Relaxed structures from a DFT study of these cases:
- the reaction Ir(HCOO)2* + HCOOH(g) → Ir(HCOO)3* + 0.5 H2(g) at the added Ir atom (originally bonded to 3 Ir) on Ir(111) with an adatom
- the reaction Ir(HCOO)3* → Ir(HCOO)3(g) at the added Ir atom (originally bonded to 3 Ir) on Ir(111) with an adatom
- the reaction Ir* + 3 HCOOH(g) → Ir(HCOO)3(g) + 1.5 H2(g) at the added Ir atom (originally bonded to 3 Ir) on Ir(111) with an adatom
- the etch reaction Ir(s) + 3 HCOOH(g) → Ir(HCOO)3(g) + 1.5 H2(g) of bulk Ir (Fm-3m)
- the added Ir atom (originally bonded to 3 Ir) carrying 2 HCOO on Ir(111) with an adatom
- the added Ir atom (originally bonded to 3 Ir) carrying 3 HCOO on Ir(111) with an adatom

They can include metastable forms and reference structures, such as a clean host or a free molecule. Learned potentials proposed many of the starting structures, and made any amorphous part.

A slab (3 C, 3 H, 76 Ir and 6 O atoms), relaxed in r2SCAN+rVV10 with the first 25 atoms held:
88
Lattice="13.5546 0 0 6.7773 11.7386 0 0 0 25" pbc="T T F"
Ir 1.356 0.783 6
Ir 4.066 0.783 6
Ir 6.777 0.783 6
Ir 9.488 0.783 6
Ir 12.199 0.783 6
Ir 2.711 3.13 6
Ir 5.422 3.13 6
Ir 8.133 3.13 6
Ir 10.844 3.13 6
Ir 13.555 3.13 6
Ir 4.066 5.478 6
Ir 6.777 5.478 6
Ir 9.488 5.478 6
Ir 12.199 5.478 6
Ir 14.91 5.478 6
Ir 5.422 7.826 6
Ir 8.133 7.826 6
Ir 10.844 7.826 6
Ir 13.555 7.826 6
Ir 16.265 7.826 6
Ir 6.777 10.173 6
Ir 9.488 10.173 6
Ir 12.199 10.173 6
Ir 14.91 10.173 6
Ir 17.621 10.173 6
Ir 2.714 1.568 8.129
Ir 5.419 1.567 8.13
Ir 8.133 1.57 8.146
Ir 10.843 1.579 8.127
Ir 13.554 1.571 8.145
Ir 4.066 3.909 8.13
Ir 5.425 6.257 8.145
Ir 16.26 6.259 8.146
Ir 6.789 8.601 8.127
Ir 14.898 8.602 8.127
Ir 17.621 8.607 8.149
Ir 8.137 10.954 8.146
Ir 13.55 10.953 8.146
Ir 16.264 10.958 8.149
Ir 18.979 10.957 8.149
Ir 6.797 3.924 8.166
Ir 9.484 3.934 8.188
Ir 12.203 3.933 8.188
Ir 14.889 3.925 8.167
Ir 8.148 6.246 8.189
Ir 13.539 6.248 8.188
Ir 10.844 6.26 8.17
Ir 9.507 8.601 8.188
Ir 12.178 8.602 8.187
Ir 10.843 10.934 8.167
Ir 0 0 10.299
Ir 2.688 0.032 10.289
Ir 5.443 0.031 10.29
Ir 8.132 0 10.299
Ir 1.371 2.313 10.289
Ir 4.067 2.348 10.292
Ir 6.762 2.313 10.289
Ir 9.489 2.319 10.298
Ir 12.198 2.318 10.299
Ir 2.749 4.698 10.29
Ir 5.383 4.7 10.29
Ir 4.066 7.042 10.298
Ir 6.752 7.058 10.299
Ir 14.934 7.059 10.299
Ir 8.107 9.404 10.299
Ir 13.581 9.404 10.298
Ir 16.274 9.396 10.289
Ir 18.968 9.395 10.289
Ir 17.621 11.729 10.29
Ir 10.844 4.554 10.378
Ir 8.116 4.685 10.384
Ir 13.571 4.685 10.384
Ir 9.367 7.113 10.378
Ir 12.32 7.114 10.378
Ir 10.843 9.411 10.383
Ir 10.844 6.261 12.142
O 7.81 4.507 12.441
O 13.875 4.508 12.442
O 10.842 9.763 12.442
C 8.437 4.87 13.476
C 13.249 4.869 13.477
C 10.844 9.039 13.477
O 9.509 5.491 13.603
O 12.176 5.49 13.606
O 10.845 7.799 13.606
H 7.941 4.582 14.414
H 13.746 4.58 14.415
H 10.844 9.614 14.415

A slab (3 C, 3 H, 76 Ir and 6 O atoms), relaxed in r2SCAN+rVV10 with the first 25 atoms held:
88
Lattice="13.5546 0 0 6.7773 11.7386 0 0 0 25" pbc="T T F"
Ir 1.356 0.783 6
Ir 4.066 0.783 6
Ir 6.777 0.783 6
Ir 9.488 0.783 6
Ir 12.199 0.783 6
Ir 2.711 3.13 6
Ir 5.422 3.13 6
Ir 8.133 3.13 6
Ir 10.844 3.13 6
Ir 13.555 3.13 6
Ir 4.066 5.478 6
Ir 6.777 5.478 6
Ir 9.488 5.478 6
Ir 12.199 5.478 6
Ir 14.91 5.478 6
Ir 5.422 7.826 6
Ir 8.133 7.826 6
Ir 10.844 7.826 6
Ir 13.555 7.826 6
Ir 16.265 7.826 6
Ir 6.777 10.173 6
Ir 9.488 10.173 6
Ir 12.199 10.173 6
Ir 14.91 10.173 6
Ir 17.621 10.173 6
Ir 5.428 1.57 8.138
Ir 13.549 1.57 8.138
Ir 4.074 3.915 8.138
Ir 6.785 3.918 8.122
Ir 12.192 3.918 8.122
Ir 14.903 3.915 8.138
Ir 16.266 6.258 8.131
Ir 9.489 8.599 8.122
Ir 14.903 8.604 8.145
Ir 17.628 8.604 8.145
Ir 8.134 10.949 8.138
Ir 10.842 10.949 8.138
Ir 13.552 10.957 8.131
Ir 16.265 10.964 8.145
Ir 18.979 10.957 8.131
Ir 2.711 1.565 8.154
Ir 8.147 1.584 8.182
Ir 10.83 1.584 8.182
Ir 9.488 3.912 8.197
Ir 5.445 6.264 8.182
Ir 8.133 6.261 8.197
Ir 10.844 6.261 8.197
Ir 13.531 6.263 8.182
Ir 6.787 8.587 8.182
Ir 12.19 8.587 8.182
Ir 2.711 0.01 10.298
Ir 1.364 2.343 10.298
Ir 4.058 2.342 10.298
Ir 6.754 2.368 10.297
Ir 12.222 2.368 10.297
Ir 5.427 4.666 10.297
Ir 13.55 4.666 10.297
Ir 16.265 4.7 10.287
Ir 14.94 7.045 10.288
Ir 17.591 7.045 10.289
Ir 8.162 9.4 10.297
Ir 10.815 9.401 10.297
Ir 13.572 9.415 10.289
Ir 16.265 9.391 10.302
Ir 18.959 9.416 10.288
Ir 12.204 11.736 10.286
Ir 14.897 11.711 10.289
Ir 17.634 11.712 10.288
Ir 20.327 11.736 10.286
Ir 9.488 2.329 10.398
Ir 8.107 4.679 10.398
Ir 10.87 4.678 10.398
Ir 6.761 7.052 10.398
Ir 9.488 7.076 10.4
Ir 12.215 7.052 10.398
Ir 9.492 5.483 12.301
O 9.487 1.984 12.457
O 6.459 7.224 12.457
O 12.517 7.226 12.456
C 9.488 2.67 13.52
C 7.053 6.883 13.52
C 11.925 6.884 13.521
O 9.49 3.903 13.701
O 8.123 6.271 13.702
O 10.856 6.27 13.705
H 9.486 2.056 14.433
H 6.519 7.187 14.433
H 12.459 7.191 14.433

A slab (3 C, 3 H, 76 Ir and 6 O atoms), relaxed in r2SCAN+rVV10 with the first 25 atoms held:
88
Lattice="13.5546 0 0 6.7773 11.7386 0 0 0 25" pbc="T T F"
Ir 1.356 0.783 6
Ir 4.066 0.783 6
Ir 6.777 0.783 6
Ir 9.488 0.783 6
Ir 12.199 0.783 6
Ir 2.711 3.13 6
Ir 5.422 3.13 6
Ir 8.133 3.13 6
Ir 10.844 3.13 6
Ir 13.555 3.13 6
Ir 4.066 5.478 6
Ir 6.777 5.478 6
Ir 9.488 5.478 6
Ir 12.199 5.478 6
Ir 14.91 5.478 6
Ir 5.422 7.826 6
Ir 8.133 7.826 6
Ir 10.844 7.826 6
Ir 13.555 7.826 6
Ir 16.265 7.826 6
Ir 6.777 10.173 6
Ir 9.488 10.173 6
Ir 12.199 10.173 6
Ir 14.91 10.173 6
Ir 17.621 10.173 6
Ir 5.428 1.57 8.138
Ir 13.549 1.57 8.138
Ir 4.074 3.916 8.138
Ir 6.785 3.917 8.122
Ir 12.192 3.917 8.121
Ir 14.903 3.915 8.138
Ir 16.265 6.258 8.132
Ir 9.488 8.599 8.122
Ir 14.902 8.604 8.145
Ir 17.628 8.604 8.145
Ir 8.134 10.949 8.138
Ir 10.842 10.949 8.138
Ir 13.552 10.958 8.131
Ir 16.266 10.965 8.145
Ir 18.979 10.957 8.131
Ir 2.711 1.565 8.154
Ir 8.147 1.584 8.182
Ir 10.83 1.584 8.182
Ir 9.488 3.913 8.197
Ir 5.445 6.264 8.182
Ir 8.133 6.261 8.197
Ir 10.844 6.261 8.197
Ir 13.531 6.264 8.182
Ir 6.787 8.587 8.182
Ir 12.19 8.587 8.182
Ir 2.711 0.011 10.298
Ir 1.364 2.343 10.298
Ir 4.058 2.343 10.298
Ir 6.754 2.368 10.297
Ir 12.222 2.368 10.297
Ir 5.429 4.666 10.297
Ir 13.548 4.666 10.297
Ir 16.265 4.701 10.286
Ir 14.94 7.046 10.289
Ir 17.591 7.046 10.289
Ir 8.162 9.401 10.297
Ir 10.815 9.401 10.297
Ir 13.571 9.416 10.289
Ir 16.265 9.391 10.301
Ir 18.959 9.416 10.289
Ir 12.204 11.736 10.287
Ir 14.897 11.712 10.288
Ir 17.634 11.712 10.289
Ir 20.327 11.736 10.287
Ir 9.488 2.329 10.398
Ir 8.104 4.68 10.399
Ir 10.873 4.68 10.399
Ir 6.762 7.053 10.398
Ir 9.488 7.075 10.399
Ir 12.215 7.053 10.398
Ir 9.49 5.472 12.301
O 9.488 1.979 12.457
O 6.462 7.228 12.456
O 12.514 7.229 12.456
C 9.489 2.663 13.521
C 7.056 6.884 13.52
C 11.921 6.885 13.52
O 9.49 3.896 13.705
O 8.121 6.264 13.701
O 10.856 6.264 13.702
H 9.489 2.047 14.433
H 6.526 7.194 14.433
H 12.451 7.195 14.433

A slab (3 C, 3 H, 76 Ir and 6 O atoms), relaxed in r2SCAN+rVV10 with the first 25 atoms held:
88
Lattice="13.5546 0 0 6.7773 11.7386 0 0 0 25" pbc="T T F"
Ir 1.356 0.783 6
Ir 4.066 0.783 6
Ir 6.777 0.783 6
Ir 9.488 0.783 6
Ir 12.199 0.783 6
Ir 2.711 3.13 6
Ir 5.422 3.13 6
Ir 8.133 3.13 6
Ir 10.844 3.13 6
Ir 13.555 3.13 6
Ir 4.066 5.478 6
Ir 6.777 5.478 6
Ir 9.488 5.478 6
Ir 12.199 5.478 6
Ir 14.91 5.478 6
Ir 5.422 7.826 6
Ir 8.133 7.826 6
Ir 10.844 7.826 6
Ir 13.555 7.826 6
Ir 16.265 7.826 6
Ir 6.777 10.173 6
Ir 9.488 10.173 6
Ir 12.199 10.173 6
Ir 14.91 10.173 6
Ir 17.621 10.173 6
Ir 2.704 1.567 8.127
Ir 5.413 1.559 8.135
Ir 8.132 1.562 8.129
Ir 4.064 3.913 8.143
Ir 6.781 3.917 8.136
Ir 8.144 6.262 8.146
Ir 16.265 6.259 8.135
Ir 6.782 8.605 8.148
Ir 14.91 8.61 8.134
Ir 13.544 10.95 8.145
Ir 16.269 10.963 8.146
Ir 10.857 1.575 8.164
Ir 13.532 1.58 8.196
Ir 9.497 3.918 8.15
Ir 12.213 3.917 8.179
Ir 14.889 3.926 8.177
Ir 5.427 6.262 8.154
Ir 10.838 6.257 8.156
Ir 13.552 6.255 8.166
Ir 9.493 8.593 8.187
Ir 12.193 8.597 8.164
Ir 17.627 8.61 8.151
Ir 10.841 10.928 8.188
Ir 8.135 10.956 8.152
Ir 18.98 10.961 8.153
Ir 2.701 0.023 10.305
Ir 5.431 0.019 10.303
Ir 8.124 -0.001 10.293
Ir 1.381 2.329 10.306
Ir 4.066 2.349 10.294
Ir 6.769 2.341 10.289
Ir 9.442 2.321 10.279
Ir 2.749 4.697 10.294
Ir 5.42 4.693 10.296
Ir 8.107 4.683 10.289
Ir 10.805 4.668 10.289
Ir 4.073 7.044 10.295
Ir 6.792 7.043 10.299
Ir 12.225 7.043 10.301
Ir 14.943 7.081 10.283
Ir 5.424 9.392 10.302
Ir 8.103 9.4 10.309
Ir 13.586 9.409 10.29
Ir 16.273 9.396 10.293
Ir 6.783 11.725 10.313
Ir 17.616 11.722 10.298
Ir 12.191 2.34 10.381
Ir 13.617 4.734 10.379
Ir 9.454 7.049 10.406
Ir 10.845 9.417 10.359
O 10.955 4.672 12.386
Ir 11.053 6.799 12.446
O 11.933 2.65 12.509
O 13.833 4.926 12.524
O 11.032 8.829 12.509
C 11.51 3.693 13.024
C 13.647 5.713 13.496
C 10.194 9.101 13.496
H 9.949 10.163 13.612
O 12.696 6.503 13.746
H 11.554 3.805 14.111
O 9.779 8.202 14.201
H 14.423 5.673 14.276

A molecule (3 C, 3 H, 1 Ir and 6 O atoms), relaxed in r2SCAN+rVV10:
13
pbc="F F F"
Ir 0 0 0
O -0.439 0.173 -2.017
C -0.29 -1.076 -2.163
O 0.018 -1.738 -1.128
H -0.42 -1.559 -3.134
O -1.655 -0.855 0.907
C -1.007 -0.977 1.989
O 0.191 -0.565 1.984
H -1.459 -1.415 2.881
O 0.175 1.924 0.749
C 1.296 2.052 0.175
O 1.71 1.06 -0.495
H 1.878 2.973 0.253
